Relaxed surfaces of NbMo2C2 (Cmcm)

Miller indices refer to the conventional cell with roughly a = 3.1 Å, b = 10.1 Å, c = 7.5 Å. A slab's termination, or an adsorbate's site, needn't be the most stable one. Unless it was free, the lattice is the bulk crystal's, which may come from another functional.

A (001) slab (16 C, 16 Mo and 8 Nb atoms), relaxed in PBEsol:
40
Lattice="3.0005 0 0 0 9.8894 0 0 0 30.2631" pbc="T T F"
Nb 0 9.012 7.591
C 1.5 7.625 7.873
Mo 0 6.277 8.617
Mo 1.5 1.32 9.012
C 1.5 4.854 8.983
C 0 9.845 9.483
Mo 0 3.572 9.676
Mo 1.5 8.42 10.049
C 1.5 2.481 10.977
Nb 1.5 5.851 11.052
Nb 0 0.921 11.408
C 0 7.474 11.533
Mo 0 3.559 12.37
Mo 1.5 8.542 12.809
C 1.5 4.9 12.996
C 0 0.059 13.389
Mo 0 6.325 13.572
Mo 1.5 1.387 13.97
C 1.5 7.381 14.808
Nb 1.5 4 14.944
Nb 0 8.945 15.319
C 0 2.436 15.455
Mo 0 6.331 16.293
Mo 1.5 1.38 16.691
C 1.5 5.003 16.874
C 0 9.844 17.267
Mo 0 3.598 17.454
Mo 1.5 8.504 17.894
C 1.5 2.53 18.731
Nb 1.5 5.865 18.855
Nb 0 0.907 19.211
C 0 7.426 19.286
Mo 0 3.476 20.214
Mo 1.5 8.517 20.587
C 1.5 4.901 20.78
Mo 0 6.265 21.251
C 0 9.799 21.28
Mo 1.5 1.333 21.646
C 0 2.68 22.39
Nb 1.5 4.067 22.672

A (001) slab (8 C, 8 Mo and 4 Nb atoms), relaxed in PBEsol with the first 7 atoms held:
20
Lattice="3.0005 0 0 1.5003 4.9447 0 0 0 28.9" pbc="T T F"
Mo 3.001 3.549 12.624
C 0 0 13.196
Mo 1.5 1.396 13.768
C 3.001 2.396 15.132
Nb 1.5 3.999 15.132
Mo 1.5 1.396 16.495
C 0 0 17.067
Nb 1.5 3.789 7.457
C 3.001 2.399 7.804
Mo 1.5 1.154 8.637
C 1.5 4.713 9.319
Mo 3.001 3.351 9.912
Nb 3.001 0.842 11.187
C 1.5 2.467 11.447
Mo 3.001 3.623 17.772
Nb 3.001 1.052 18.967
C 1.5 2.647 19.252
Mo 3.001 3.885 20.42
C 3.001 0.269 21.15
Mo 1.5 1.65 21.224

A (011) slab (32 C, 32 Mo and 16 Nb atoms), relaxed in PBEsol:
80
Lattice="6.001 0 0 0 12.5591 0 0 0 26.5463" pbc="T T F"
Mo 0.007 1.108 7.293
Mo 3.007 1.106 7.334
C 3.007 5.073 7.445
Nb 1.557 3.559 7.655
Nb 4.457 3.56 7.653
Mo 1.56 6.329 8.423
Mo 4.452 6.329 8.422
C 1.503 1.534 8.517
C 4.512 1.535 8.517
C 0.006 7.686 8.482
C 3.007 7.744 8.591
C 0.004 4.516 8.758
Mo 1.483 9.164 9.013
Mo 4.533 9.166 9.006
C 0.008 10.667 9.039
C 3.008 10.649 9.106
Nb 1.507 12.111 9.442
Nb 4.509 12.11 9.438
Mo 0.005 2.324 9.831
Mo 3.008 2.331 9.83
Mo 1.472 4.679 10.46
Mo 4.542 4.674 10.462
Nb 0.008 7.343 10.785
Nb 3.008 7.307 10.783
Mo 0.006 10.209 11.222
Mo 3.01 10.224 11.231
C 1.506 2.39 11.444
C 4.509 2.396 11.445
C 1.506 11.74 11.576
C 4.512 11.745 11.572
C 3.007 5.329 11.739
C 0.007 5.355 11.75
C 1.512 8.639 11.801
C 4.506 8.634 11.819
Mo 0.013 0.64 11.932
Mo 3.004 0.629 11.968
Nb 3.003 3.396 12.74
Nb 0.011 3.382 12.756
Mo 1.514 6.106 13.004
Mo 4.501 6.114 13
Mo 0.015 8.567 13.458
Mo 3.002 8.575 13.455
Nb 1.513 11.285 13.719
Nb 4.505 11.299 13.702
Mo 1.511 1.493 14.491
Mo 4.502 1.482 14.526
C 0.009 6.047 14.639
C 3.004 6.042 14.658
C 4.509 9.326 14.709
C 1.509 9.352 14.719
C 0.004 2.936 14.887
C 3.01 2.94 14.882
C 0.007 12.285 15.013
C 3.009 12.291 15.015
Mo 1.506 4.456 15.228
Mo 4.509 4.472 15.237
Nb 4.507 7.338 15.674
Nb 1.508 7.374 15.676
Mo 3.044 10.002 15.998
Mo 5.975 10.007 15.997
Mo 1.508 12.349 16.629
Mo 4.51 12.357 16.628
Nb 0.007 2.57 17.021
Nb 3.008 2.57 17.017
C 1.508 4.032 17.352
C 4.508 4.014 17.419
Mo 3.032 5.517 17.445
Mo 5.984 5.515 17.452
C 4.512 10.165 17.7
C 0.004 0.587 17.942
C 3.012 0.588 17.942
C 1.508 6.937 17.868
C 4.509 6.995 17.976
Mo 0.064 8.352 18.037
Mo 2.955 8.352 18.036
Nb 0.059 11.121 18.806
Nb 2.959 11.122 18.803
C 1.509 9.608 19.013
Mo 1.508 1.016 19.125
Mo 4.509 1.013 19.166

A (023) slab (40 C, 40 Mo and 20 Nb atoms), relaxed in PBEsol:
100
Lattice="6.001 0 0 1.5003 16.7327 0 0 0 26.2186" pbc="T T F"
C 1.499 14.889 7.422
C 6 5.73 7.894
C 3.001 8.591 8.325
Nb 1.463 4.256 8.351
Nb 4.535 4.256 8.351
C 6.003 8.654 8.396
C 3.011 11.664 8.435
Mo 2.92 15.84 8.423
Mo 6.081 15.836 8.424
Mo 1.446 7.193 8.515
Mo 4.555 7.192 8.522
C 5.994 11.663 8.48
Mo 1.522 10.136 8.566
Mo 4.483 10.137 8.582
Nb 1.506 13.144 8.633
Mo 2.999 1.419 8.677
Mo 6.001 1.523 8.657
Nb 4.5 13.142 8.699
C 2.999 5.477 9.142
C 1.508 2.517 9.591
C 4.493 2.517 9.59
C 4.5 16.143 9.951
C 1.5 16.152 9.974
Nb 3 8.709 10.619
Nb 6.006 8.673 10.619
Mo 3.001 3.541 10.73
Mo 6 3.552 10.733
Mo 3.01 11.516 10.672
Mo 5.994 11.523 10.674
Mo 1.53 6.024 10.813
Mo 4.47 6.026 10.813
C 1.503 13.108 10.758
C 4.5 13.112 10.767
Mo 3.001 14.67 10.854
Mo 6.002 14.667 10.856
Nb 1.495 0.793 10.952
Nb 4.506 0.794 10.952
C 1.499 10.068 11.591
C 4.504 10.056 11.594
C 3 6.936 11.941
C 6 6.921 11.94
C 1.498 3.88 12.37
C 4.503 3.877 12.374
Nb 1.501 13.118 12.913
Nb 4.5 13.107 12.933
Mo 1.494 7.966 13.024
Mo 4.507 7.972 13.024
C 1.5 0.802 13.109
C 4.501 0.802 13.109
Mo 3.001 2.306 13.142
Mo 1.5 16.03 13.076
Mo 4.502 16.054 13.051
Mo 6 2.282 13.167
Mo 3.007 10.37 13.195
Mo 5.995 10.365 13.195
Nb 3 5.218 13.306
Nb 6.002 5.229 13.286
C 3.003 14.457 13.849
C 5.999 14.459 13.845
C 1.5 11.4 14.278
C 4.501 11.416 14.278
C 3.002 8.268 14.627
C 5.998 8.281 14.625
Nb 1.506 0.81 15.267
Nb 4.495 0.81 15.267
Mo 1.5 3.667 15.365
Mo 4.5 3.669 15.363
Mo 2.971 12.312 15.405
Mo 6.032 12.31 15.406
C 2.998 5.229 15.46
C 6.001 5.225 15.452
Mo 1.49 6.821 15.547
Mo 4.507 6.813 15.545
Mo 1.5 14.795 15.489
Mo 4.502 14.785 15.486
Nb 1.501 9.628 15.599
Nb 4.496 9.663 15.6
C 3.001 2.184 16.244
C 6.002 2.194 16.267
C 2.993 15.819 16.628
C 6.009 15.819 16.628
C 1.502 12.86 17.076
Mo 6.002 0.185 17.541
Nb 6.002 5.194 17.52
Mo 3 0.081 17.561
Nb 2.995 5.193 17.586
Mo 6.019 8.199 17.637
C 4.508 6.673 17.738
Mo 2.979 8.201 17.652
Mo 3.055 11.143 17.704
Mo 5.947 11.144 17.697
Mo 1.581 2.496 17.796
Mo 4.421 2.501 17.795
C 1.49 6.672 17.784
C 4.499 9.682 17.823
C 1.499 9.745 17.894
Nb 3.038 14.08 17.868
Nb 5.966 14.081 17.868
C 4.502 12.607 18.325
C 3.002 3.448 18.797
